Relaxed structures from a DFT study of these cases:
- a Ge dangling bond (backed by three Ge) with added H near the interface of nitrided GeO2 on Ge(001)
- a Ge dangling bond (backed by three Ge) near the interface of nitrided GeO2 on Ge(001)

They can include metastable forms and reference structures, such as a clean host or a free molecule. Learned potentials proposed many of the starting structures, and made any amorphous part.

A periodic cell (Ge125H5N8O56, net moment 1 μB), relaxed in HSE06:
194
Lattice="11.3532 0 0 0 11.3532 0 0.4159 -0.037 28.0251" pbc="T T T"
O 5.527 0.024 0.156
O 5.649 5.471 0.213
O 0.126 6.218 0.216
Ge 6.943 6.553 0.8
Ge 4.526 10.04 0.776
Ge 1.191 0.933 0.86
Ge 4.467 4.398 1.004
Ge 1.499 7.074 1.027
Ge 10.653 10.585 0.961
Ge 9.554 3.558 1.056
Ge 7.705 1.924 1.194
Ge 5.885 8.449 2.077
Ge 0.163 2.721 2.218
Ge 8.627 5.52 2.242
Ge 2.957 11.259 2.24
Ge 8.796 0.065 2.314
Ge 0.167 8.681 2.261
Ge 5.814 2.85 2.373
Ge 2.939 5.667 2.388
Ge 10.066 7.089 3.54
Ge 7.318 9.873 3.541
Ge 4.386 1.347 3.646
Ge 1.534 4.164 3.671
Ge 4.433 7.144 3.657
Ge 10.149 1.42 3.816
Ge 7.218 4.264 3.811
Ge 1.615 9.908 3.784
Ge 0.115 5.647 5.025
Ge 8.678 8.475 5.026
Ge 5.867 11.277 5.011
Ge 2.98 2.768 5.08
Ge 5.813 5.732 5.142
Ge 8.681 2.836 5.168
Ge 3.035 8.488 5.15
Ge 0.204 11.339 5.186
Ge 7.255 1.353 6.489
Ge 4.38 4.237 6.477
Ge 10.084 4.279 6.543
Ge 1.575 7.021 6.48
Ge 7.258 7.144 6.517
Ge 4.46 9.921 6.521
Ge 10.1 9.869 6.489
Ge 1.604 1.412 6.574
Ge 5.796 2.788 7.876
Ge 2.978 5.624 7.947
Ge 8.651 5.705 7.922
Ge 0.168 8.449 7.907
Ge 3.027 11.321 7.938
Ge 8.673 11.277 7.909
Ge 0.155 2.831 7.959
Ge 5.841 8.513 7.975
Ge 7.159 4.288 9.248
Ge 10.127 1.313 9.321
Ge 4.43 1.377 9.345
Ge 1.625 9.846 9.321
H 9.923 4.075 9.441
Ge 1.569 4.229 9.39
Ge 4.405 7.062 9.371
Ge 10.104 7.07 9.353
Ge 7.26 9.931 9.378
Ge 8.965 3.167 10.441
Ge 0.204 11.248 10.727
Ge 5.906 0.056 10.795
Ge 3.016 2.795 10.764
Ge 5.819 5.633 10.787
Ge 0.192 5.703 10.803
Ge 3.031 8.502 10.825
Ge 8.695 8.501 10.762
Ge 7.311 1.649 12.036
Ge 1.605 1.333 12.14
Ge 4.43 4.183 12.202
Ge 10.092 4.379 12.242
Ge 1.593 7.08 12.245
Ge 7.28 7.075 12.165
Ge 10.12 9.894 12.18
Ge 4.502 9.96 12.179
Ge 8.661 0.103 13.393
Ge 11.473 2.788 13.444
Ge 3.077 -0.012 13.631
Ge 3.036 5.599 13.608
Ge 5.902 8.501 13.605
Ge 5.784 2.751 13.685
Ge 8.658 5.766 13.718
Ge 11.471 8.461 13.689
Ge 10.036 1.448 14.867
Ge 1.539 4.094 14.865
Ge 7.347 10.065 14.874
Ge 7.244 4.228 14.998
Ge 4.472 7.049 14.986
Ge 1.642 9.896 14.971
Ge 4.365 1.377 15.244
Ge 9.975 7.215 15.28
Ge 11.561 0.086 16.163
Ge 0.336 5.701 16.235
Ge 8.719 2.873 16.344
Ge 2.761 8.145 16.33
Ge 6.016 5.793 16.414
Ge 2.512 2.54 16.533
O 1.642 6.82 16.539
Ge 9.042 9.293 16.512
Ge 5.968 11.283 16.495
O 7.218 7.027 16.913
N 1.217 1.316 17.199
H 9.65 3.714 17.21
N 10.463 10.303 17.177
O 4.98 10.173 17.468
Ge 7.227 1.605 17.778
O 11.537 4.773 17.761
O 5.695 2.487 18.045
N 2.939 3.609 18.03
O 5.346 5.258 17.96
O 3.186 8.238 18.031
N 8.077 9.399 18.117
Ge 7.321 7.786 18.502
Ge 4.679 3.781 18.603
Ge 4.543 9.033 18.72
Ge 1.543 0.637 18.844
Ge 11.089 9.625 18.782
O 1.364 10.247 18.797
Ge 1.53 4.454 18.853
O 11.19 7.891 18.895
O 5.739 7.87 19.184
O 3.198 0.94 19.275
N 8.177 1.14 19.326
O 8.362 6.836 19.482
Ge 8.418 10.637 19.489
O 1.856 5.991 19.599
O 8.548 4.029 19.835
O 10.026 10.218 20.045
O 0.442 0.949 20.149
O 0.893 3.595 20.217
Ge 0.474 6.886 20.183
O 4.812 3.79 20.348
O 4.132 9.721 20.253
Ge 3.903 0.026 20.59
Ge 8.445 2.452 20.638
Ge 8.852 5.598 20.57
O 7.217 10.124 20.625
O 5.383 0.888 20.838
O 10.552 5.876 20.843
Ge 11.62 2.322 21.188
Ge 5.384 2.535 21.427
O 1.142 7.862 21.448
O 9.919 2.365 21.594
O 7.093 2.684 21.77
O 2.883 0.113 21.983
O 7.966 5.697 22.078
Ge 7.302 9.993 22.357
O 8.203 8.498 22.553
O 1.232 2.272 22.656
O 4.198 2.578 22.733
Ge 2.79 1.54 22.985
O 5.704 7.341 22.977
H 5.921 10.037 22.961
O 8.338 11.271 22.997
Ge 7.43 7.036 23.055
Ge 1.502 7.442 23.091
O 1.629 5.673 23.292
O 3.052 8.114 23.537
O 11.54 8.277 23.9
Ge 4.475 7.343 24.207
O 2.959 0.899 24.587
O 4.176 5.66 24.581
Ge 8.594 0.028 24.722
Ge 2.516 5.145 24.74
O 7.737 6.837 24.736
O 9.391 1.536 25.11
Ge 11.077 9.363 25.179
O 9.409 9.896 25.195
O 0.482 10.944 25.186
O 2.619 3.482 25.26
H 7.157 4.074 25.255
O 6.968 -0.029 25.424
N 8.1 4.188 25.598
O 10.336 5.874 25.698
O 4.903 8.19 25.68
Ge 2.047 0.029 25.795
Ge 8.596 5.883 25.889
O 1.785 6.248 25.862
O 2.662 9.802 26.147
O 5.024 1.905 26.179
Ge 8.891 2.736 26.308
Ge 3.426 2.558 26.567
Ge 11.609 6.642 26.578
O 11.35 8.379 26.607
Ge 6.356 0.922 26.767
Ge 3.89 8.854 26.956
N 2.24 1.246 27.139
O 10.207 3.374 27.291
N 7.754 1.849 27.411
O 8.307 6.792 27.362
H 10.482 10.276 27.612
O 3.087 7.574 27.847
O 3.714 3.698 27.86
